Relaxed structures: amorphous In60W20Ga11Al9 oxide

A learned potential made each cell by melting and quenching, and DFT then relaxed it at 0 K.

A cell of the glass, with its volume free (Al3Ga4In21O63W7), relaxed in r2SCAN+rVV10:
98
Lattice="10.8766 0 0 0 10.8766 0 0 0 10.8766" pbc="T T T"
O 2.746 4.364 0.161
Ga 5.907 8.153 0.183
In 1.706 0.327 0.453
O 10.518 4.332 0.465
In 2.647 7.298 0.464
O 6.953 0.394 0.678
O 5.34 2.986 0.885
O 10.726 1.162 1.003
O 10.794 9.2 1.039
In 9.191 10.591 1.04
Ga 7.17 4.226 1.24
O 4.406 8.047 1.213
In 10.097 6.213 1.269
O 3.016 1.828 1.386
O 6.937 8.109 1.798
In 10.167 2.955 1.923
O 5.777 5.31 1.946
O 8.065 2.788 1.96
O 2.197 9.675 2.202
O 8.21 5.617 2.275
O 1.865 6.875 2.388
O 4.956 0.244 2.579
In 6.779 1.313 2.784
O 8.182 10.584 2.794
Al 3.881 1.63 2.903
W 6.479 6.702 2.87
In 4.207 9.263 2.854
O 10.212 7.523 2.968
W 0.68 8.799 2.974
O 10.757 4.867 3.105
Ga 1.666 5.32 3.413
O 5.15 2.638 3.634
O 2.34 3.513 3.608
O 10.685 10.194 3.618
O 4.881 7.139 3.684
O 10.807 2.016 3.756
O 2.755 1.021 4.164
In 9.259 5.794 4.316
O 7.327 6.611 4.444
O 7.801 1.581 4.64
O 1.523 8.566 4.586
W 1.387 2.29 4.721
In 8.917 10.712 4.708
O 4.254 9.269 4.953
O 2.185 5.936 5.114
O 7.158 9.369 5.237
O 8.889 4.268 5.646
In 3.985 7.225 5.613
O 5.252 0.559 5.726
In 4.943 2.615 5.668
O 0.822 3.734 5.709
In 2.493 10.175 5.731
O 9.91 7.162 5.772
Al 8.091 2.721 5.891
O 1.098 0.932 6.058
W 5.874 9.878 6.329
O 3.035 2.808 6.41
Ga 2.537 4.608 6.511
O 4.255 5.416 6.645
In 0.948 7.127 6.583
O 9.396 10.019 6.589
O 6.59 2.886 6.788
O 9.358 2.042 6.905
O 2.59 8.276 6.916
Al 9.305 8.309 6.989
In 10.277 3.904 7.241
O 5.194 8.334 7.186
O 3.317 10.793 7.575
O 1.381 5.402 7.739
O 6.767 10.487 7.779
O 8.068 7.603 8.003
O 10.716 8.169 8.03
In 1.893 1.399 8.067
O 6.877 5.241 8.062
In 9.549 0.504 8.267
O 0.67 2.991 8.64
In 4.94 5.911 8.562
O 9.595 5.284 8.661
In 3.593 9.049 8.703
In 6.705 3.244 8.85
O 0.494 0.059 9.161
O 7.973 1.603 9.218
W 8.095 6.219 9.193
O 4.607 3.872 9.25
O 3.541 7.074 9.461
O 5.487 1.452 9.554
W 6.749 0.194 9.801
In 0.9 4.768 9.767
O 2.867 1.636 9.895
In 0.23 8.801 9.872
O 5.537 9.568 9.911
O 8.593 10.128 9.881
O 6.315 6.785 9.974
O 7.584 4.475 10.357
O 2.285 9.328 10.373
O 0.752 6.755 10.613
O 8.856 7.04 10.634
W 3.861 2.972 10.745

A cell of the glass, with its volume free (Al3Ga4In21O63W7), relaxed in r2SCAN+rVV10:
98
Lattice="10.9389 0 0 0 10.9389 0 0 0 10.9389" pbc="T T T"
O 9.124 0.621 0.066
O 5.108 7.556 0.129
In 5.403 3.231 0.233
O 0.814 0.686 0.466
Al 6.867 8.474 0.457
In 2.779 1.176 0.557
O 8.726 8.94 0.599
W 10.456 10.388 0.568
O 2.417 6.33 0.78
O 0.57 8.847 0.869
O 0.936 3.835 1.19
Ga 2.652 4.529 1.309
O 9.416 4.984 1.313
O 7.449 6.924 1.329
O 3.685 9.499 1.278
O 4.67 1.544 1.518
W 7.683 5.189 1.525
O 4.514 4.563 1.561
O 7.139 3.215 1.69
In 5.439 10.578 1.938
In 3.669 7.544 1.972
O 6.705 8.989 2.35
O 9.98 10.436 2.376
Ga 8.608 9.236 2.47
O 2.411 2.049 2.567
O 7.332 0.588 2.856
O 9.375 2.454 3
In 0.51 2.925 3.041
O 2.619 4.992 3.23
Al 4.023 1.744 3.334
W 7.624 2.261 3.275
O 7.099 5.205 3.311
O 2.091 7.575 3.487
In 4.878 4.833 3.568
O 4.85 6.969 3.585
O 8.73 7.935 3.73
O 4.491 0.056 3.78
O 5.521 2.74 3.799
O 0.03 4.885 3.826
In 6.753 7.461 4.071
W 1.368 5.957 4.293
O 1.506 10.867 4.622
O 3.388 2.182 5.067
O 7.655 2.272 5.105
O 0.678 2.467 5.138
O 0.235 7.31 5.126
In 1.675 8.862 5.161
O 4.965 4.882 5.609
In 4.786 10.15 5.634
W 1.928 1.259 5.748
In 9.359 8.125 5.672
O 6.514 8.978 5.706
O 9.385 10.247 5.71
O 2.188 5.533 5.789
O 7.838 6.439 5.856
In 5.33 2.894 6.091
O 3.515 8.417 6.135
In 7.809 0.495 6.321
O 5.746 0.916 6.646
O 9.595 4.324 6.569
In 4.123 6.461 6.635
O 3.197 0.123 6.713
W 8.074 5.111 7.107
O 0.958 9.253 7.104
O 6.899 3.778 7.344
O 1.078 1.303 7.406
O 9.308 1.33 7.637
In 10.69 2.93 7.681
O 3.695 3.063 7.659
O 8.994 8.397 7.685
In 10.231 10.326 7.698
In 6.798 8.545 7.849
O 5.851 6.589 7.882
O 2.926 5.81 8.249
In 2.701 9.597 8.153
O 7.419 10.618 8.323
O 4.851 9.266 8.53
O 8.562 5.78 8.647
In 5.471 0.337 8.924
W 3.083 4.151 8.906
O 1.214 3.904 8.96
In 8.278 1.635 9.486
O 9.566 3.267 9.461
O 4.692 4.752 9.687
In 9.343 7.777 9.686
O 10.468 9.668 9.653
O 6.279 2.033 9.756
Ga 5.83 6.285 9.783
O 7.246 7.716 9.791
O 2.706 8.399 9.82
O 3.544 0.043 9.867
O 0.003 6.546 10.085
Al 4.258 9.179 10.469
O 3.11 3.167 10.648
In 10.706 4.518 10.577
O 6.871 4.94 10.808
Ga 1.389 7.564 10.778
O 5.949 9.994 10.879

A cell of the glass, with its volume free (Al3Ga4In21O63W7), relaxed in r2SCAN+rVV10:
98
Lattice="10.8765 0 0 0 10.8765 0 0 0 10.8765" pbc="T T T"
O 10.084 9.747 0.119
O 1.945 0.047 0.281
O 6.279 4.25 0.302
O 9.329 4.551 0.336
O 4.595 2.037 0.372
O 7.412 9.845 0.591
In 5.763 8.542 0.711
In 0.627 8.423 0.847
In 3.969 0.179 1.001
O 3.464 4.777 1.198
In 8.944 0.066 1.433
In 8.336 6.256 1.515
In 6.272 2.346 1.607
Ga 5.247 5.061 1.663
O 10.775 1.325 1.912
O 4.202 9.246 1.903
O 10.076 7.394 2.03
O 5.447 6.806 2.109
O 0.502 4.188 2.209
O 2.043 6.979 2.163
O 2.714 1.605 2.289
O 8.068 1.714 2.464
O 1.187 9.64 2.529
In 9.654 3.122 2.708
W 1.365 0.581 2.789
O 8.302 4.707 2.817
O 5.569 3.823 2.952
W 1.461 5.45 3.042
O 7.693 7.492 3.241
O 5.546 1.023 3.291
O 9.3 10.164 3.337
Ga 9.329 8.307 3.5
In 3.081 8.548 3.542
Al 6.029 7.288 3.732
O 2.75 4.555 3.844
O 2.944 10.588 4.019
O 0.342 5.926 4.318
O 0.728 1.14 4.395
Al 4.338 0.631 4.537
O 4.969 8.41 4.54
In 7.253 1.502 4.582
O 8.995 2.875 4.736
In 7.506 4.679 4.731
In 4.502 3.846 4.805
O 5.775 5.896 4.809
O 2.673 7.109 5.042
O 9.892 8.452 5.234
O 3.552 2.016 5.319
In 10.075 10.615 5.263
O 6.336 3.134 5.535
O 5.555 0.109 5.802
O 7.286 8.555 5.861
O 8.129 0.231 6.029
O 0.875 3.83 6.128
O 1.167 9.832 6.081
In 1.702 1.947 6.235
O 8.769 5.378 6.201
In 1.54 5.766 6.194
In 4.467 7.101 6.202
O 3.559 4.884 6.48
In 9.753 3.54 6.633
O 10.529 1.359 6.722
In 8.988 7.335 6.768
W 6.527 9.814 6.833
O 0.246 7.084 7.271
W 0.93 8.882 7.542
O 5.07 8.935 7.475
O 2.583 7.912 7.668
O 5.534 6.104 7.782
Ga 4.525 4.582 8.011
O 10.032 9.395 7.977
In 9.057 0.725 8.052
O 8.324 2.731 8.179
O 2.257 1.57 8.256
O 7.637 7.811 8.33
O 7.343 10.453 8.374
O 10.486 4.454 8.473
O 5.618 3.156 8.597
O 1.585 10.072 8.799
O 7.632 5.145 9.158
Al 6.545 6.653 9.191
In 3.655 8.934 9.175
O 3.41 4.551 9.44
W 7.151 3.415 9.495
O 10.44 1.165 9.6
W 1.333 1.062 9.734
O 9.991 7.095 9.912
In 8.553 8.835 9.918
W 10.388 5.346 9.996
O 4.91 7.234 10.027
O 4.861 10.096 10.257
O 2.152 8.046 10.425
O 7.554 2.06 10.638
O 1.692 2.599 10.626
O 1.111 5.39 10.717
In 3.074 6.271 10.664
O 7.336 7.186 10.845
Ga 3.366 3.339 10.87

A cell of the glass, with its volume free (Al3Ga4In21O63W7), relaxed in r2SCAN+rVV10:
98
Lattice="10.8184 0 0 0 10.8184 0 0 0 10.8184" pbc="T T T"
O 1.392 7.451 0.228
In 5.606 10.501 0.178
O 4.617 6.091 0.437
O 6.929 1.354 0.625
O 0.131 4.933 0.697
O 7.321 4.937 0.732
O 4.028 9.212 0.695
W 0.102 1.311 0.874
O 4.233 1.023 1.179
In 9.128 5.927 1.155
O 0.379 10.369 1.236
O 3.049 3.549 1.62
O 9.558 8.158 1.816
W 5.624 5.69 1.857
O 6.743 10.1 1.956
O 6.896 6.938 2.201
O 0.225 2.318 2.338
O 8.301 2.663 2.306
In 1.24 4.254 2.275
W 7.451 1.074 2.421
O 5.825 3.97 2.546
In 3.469 9.837 2.57
In 4.283 2.351 2.865
O 1.916 8.469 2.968
In 7.785 8.641 2.982
O 4.436 6.133 3.096
O 8.887 0.126 3.17
O 9.384 5.307 3.159
In 0.034 9.156 3.184
O 6.164 1.44 3.592
O 3.147 0.736 3.683
In 7.629 4.129 3.799
O 1.39 5.509 3.841
O 4.355 8.679 4.055
In 2.849 7.052 4.181
O 3.528 3.434 4.466
Al 9.356 6.355 4.586
O 9.484 8.145 4.553
O 0.446 10.634 4.563
In 9.862 1.307 4.867
O 7.642 6.028 4.88
O 7.116 9.077 4.907
Ga 1.948 0.846 5.038
O 0.858 2.39 5.071
O 8.501 2.765 5.074
O 6.008 3.774 5.285
Al 5.426 8.984 5.382
In 1.264 4.373 5.619
O 3.189 5.522 5.883
O 10.464 5.895 5.907
W 4.312 3.722 6.083
Ga 8.62 9.302 6.085
O 2.018 7.822 6.23
O 5.075 10.488 6.212
O 8.585 0.371 6.394
O 5.144 7.561 6.411
In 7.165 2.335 6.604
O 2.34 0.136 6.726
In 6.729 6.154 6.701
O 4.994 2.1 6.884
O 2.709 3.202 6.892
Ga 0.319 7.418 6.893
O 10.431 9.133 6.916
O 8.055 4.401 7.124
Ga 3.491 7.01 7.054
O 5.099 4.925 7.352
O 0.058 3.827 7.459
O 8.752 6.792 7.611
O 7.493 8.937 7.596
Al 0.927 10.217 7.605
W 4.322 0.198 7.797
W 9.539 5.045 7.95
O 0.112 0.924 8.02
O 3.837 9.368 8.319
In 1.477 2.45 8.384
O 0.257 6.311 8.414
In 8.962 0.516 8.581
O 7.757 2.137 8.581
O 5.691 0.317 8.943
O 3.229 1.301 8.898
O 6.521 6.532 8.875
O 3.241 6.703 8.861
O 1.181 9.4 9.143
W 7.678 7.983 9.161
In 4.743 5.263 9.36
O 2.554 4.037 9.501
O 9.17 4.456 9.564
O 9.009 9.565 9.578
O 5.367 3.445 10.043
In 1.429 5.663 10.028
In 2.879 8.503 10.009
O 8.977 7.166 10.242
O 6.526 8.737 10.259
In 7.408 3.168 10.397
O 1.374 1.859 10.604
In 10.563 8.674 10.643
O 9.449 1.539 10.741
In 3.6 2.526 10.663

A cell of the glass, with its volume free (Al4Ga3In21O63W7), relaxed in r2SCAN+rVV10:
98
Lattice="10.7627 0 0 0 10.7627 0 0 0 10.7627" pbc="T T T"
In 8.937 2.916 0.062
O 7.672 4.809 0.065
O 7.866 9.32 0.232
O 5.918 0.537 0.258
O 10.15 7.052 0.707
O 2.272 2.062 0.788
In 1.446 4.061 0.816
In 4.309 6.741 0.761
W 6.202 9.611 0.808
O 2.69 7.979 0.882
O 0.875 9.578 1.235
In 5.947 3.738 1.254
O 7.498 2.359 1.432
In 0.392 0.867 1.536
In 9.213 5.443 1.552
O 5.978 7.824 1.641
In 9.577 8.821 1.551
O 10.502 2.907 1.715
O 3.323 10.536 2.004
O 9.4 10.733 2.226
O 4.994 5.436 2.258
Ga 3.146 1.59 2.485
W 2.468 8.989 2.497
O 6.262 10.18 2.624
O 4.494 2.783 2.675
O 7.558 4.917 2.711
O 1.829 4.486 2.851
In 7.773 0.963 2.969
O 1.195 7.269 3.07
O 1.487 1.564 3.292
In 6.723 6.729 3.268
O 8.615 7.981 3.344
O 10.162 4.982 3.392
O 3.844 8.338 3.399
Ga 0.275 3.006 3.578
In 3.807 4.565 3.725
O 1.498 9.672 3.876
O 9.403 2.12 4.101
O 6.747 2.326 4.237
W 0.965 5.872 4.178
In 8.187 3.926 4.469
In 5.47 9.574 4.548
O 4.65 0.752 4.586
O 2.612 5.839 4.898
Ga 8.719 8.93 4.944
O 5.991 7.605 4.954
O 7.591 10.433 4.967
O 5.498 4.388 5.094
O 0.694 3.859 5.21
W 5.182 2.35 5.261
O 3.427 2.992 5.269
O 10.224 10.105 5.283
O 7.879 5.731 5.456
O 10.74 6.563 5.546
W 1.266 9.829 5.816
O 2.128 0.591 5.977
In 8.984 1.081 5.96
O 2.189 8.27 6.082
O 8.348 2.98 6.353
In 5.784 6.106 6.442
Al 9.202 6.352 6.393
In 1.777 2.733 6.543
O 4.629 9.591 6.497
O 8.756 8.054 6.61
O 5.655 2.064 6.934
O 3.759 5.982 7.396
Al 2.542 7.26 7.524
O 0.701 9.769 7.533
O 0.196 1.699 7.595
O 9.453 5.182 7.719
O 9.053 0.071 7.832
Al 8.157 3.914 7.769
O 6.723 4.947 8.002
O 5.947 7.794 7.95
W 4.939 9.305 8.22
O 2.655 3.114 8.373
In 8.279 8.933 8.53
O 6.644 10.213 8.506
O 3.24 8.532 8.605
O 1.172 7.07 8.67
O 4.385 0.334 8.76
W 10.665 0.351 8.81
O 7.972 2.645 8.997
In 3.969 4.649 9.034
In 6.226 1.497 9.068
O 8.256 7.05 9.343
In 10.208 6.246 9.419
Al 6.986 5.86 9.531
O 1.634 0.115 9.576
O 10.176 9.374 9.619
In 3.172 1.617 9.75
O 5.341 5.93 10.006
In 1.525 8.74 10.013
O 4.959 2.979 10.085
O 10.161 1.274 10.325
O 5.037 8.884 10.349
O 10.405 4.522 10.557
O 2.857 5.239 10.723

A cell of the glass, with its volume free (Al3Ga4In21O63W7), relaxed in r2SCAN+rVV10:
98
Lattice="10.8852 0 0 0 10.8852 0 0 0 10.8852" pbc="T T T"
In 3.724 10.464 0.204
In 1.118 1.876 0.291
O 1.663 10.75 0.354
O 5.853 6.197 0.498
O 3.53 3.946 0.665
O 9.593 9.971 0.918
O 7.891 1.358 1.111
O 4.745 8.836 1.11
O 4.3 1.247 1.247
O 9.307 3.384 1.207
In 7.766 6.965 1.355
O 1.029 8.088 1.353
O 6.274 3.516 1.457
In 4.716 5.064 1.938
W 8.882 0.181 2.108
O 1.417 2.487 2.169
W 7.911 3.435 2.291
O 9.436 7.754 2.342
O 0.576 5.634 2.418
Al 4.798 8.114 2.728
W 0.252 7.379 2.783
In 3.414 2.003 2.933
O 7.98 5.151 2.958
O 3.857 6.628 3.041
O 6.459 7.434 2.958
O 10.247 0.753 3.09
Ga 1.304 4.114 3.066
O 7.629 10.386 3.164
O 3.168 4.104 3.281
O 8.047 2.263 3.625
O 1.064 8.388 4.041
O 4.119 9.123 3.972
O 5.494 4.758 4.051
O 5.167 1.768 4.162
Ga 6.77 6.058 4.208
O 2.512 0.799 4.408
Al 3.742 5.354 4.535
O 0.508 3.504 4.581
O 9.982 6.693 4.643
In 0.602 1.441 4.815
O 8.912 9.219 4.921
O 2.085 5.919 5.055
In 4.416 10.855 5.075
In 8.012 0.408 5.158
In 2.784 7.938 5.235
Ga 5.149 2.943 5.592
O 8.822 4.09 5.624
O 7.391 6.922 5.699
O 4.575 6.714 5.766
W 9.175 7.76 5.796
O 3.64 4.038 5.889
O 9.931 0.666 5.961
O 6.388 10.225 6.006
In 1.23 4.424 6.336
O 7.22 1.866 6.536
O 3.961 9.441 6.628
O 4.48 1.508 6.735
O 6.152 4.109 6.721
In 5.864 8.19 6.794
O 10.578 8.313 6.806
O 1.157 2.345 6.959
W 8.002 3.6 7.039
O 2.191 7.701 7.329
In 4.419 5.309 7.408
O 10.805 5.638 7.526
O 8.171 8.207 7.638
Al 0.609 7.234 7.83
In 5.988 0.539 7.875
In 10.62 0.915 7.912
In 2.85 1.643 7.99
Ga 2.739 9.333 7.99
O 9.247 2.676 8.072
O 1.638 10.789 8.086
O 2.417 4.987 8.198
O 8.132 5.089 8.174
O 5.549 6.747 8.5
O 6.144 9.373 8.645
O 9.821 9.853 9.002
O 7.717 0.32 9.118
W 8.052 9.321 9.097
O 4.572 4.28 9.299
O 4.501 0.829 9.38
In 10.008 5.544 9.507
O 0.156 7.449 9.516
O 6.81 2.993 9.612
In 6.635 5.133 9.684
O 3.258 8.985 9.684
O 2.471 2.632 9.76
O 10.463 1.396 9.985
W 2.578 4.674 10.026
In 8.556 2.075 10.098
In 4.711 7.627 10.248
O 0.79 4.549 10.412
In 4.953 2.531 10.594
O 3.032 6.316 10.55
O 7.829 8.398 10.59
In 0.411 9.251 10.583
O 8.436 5.625 10.789
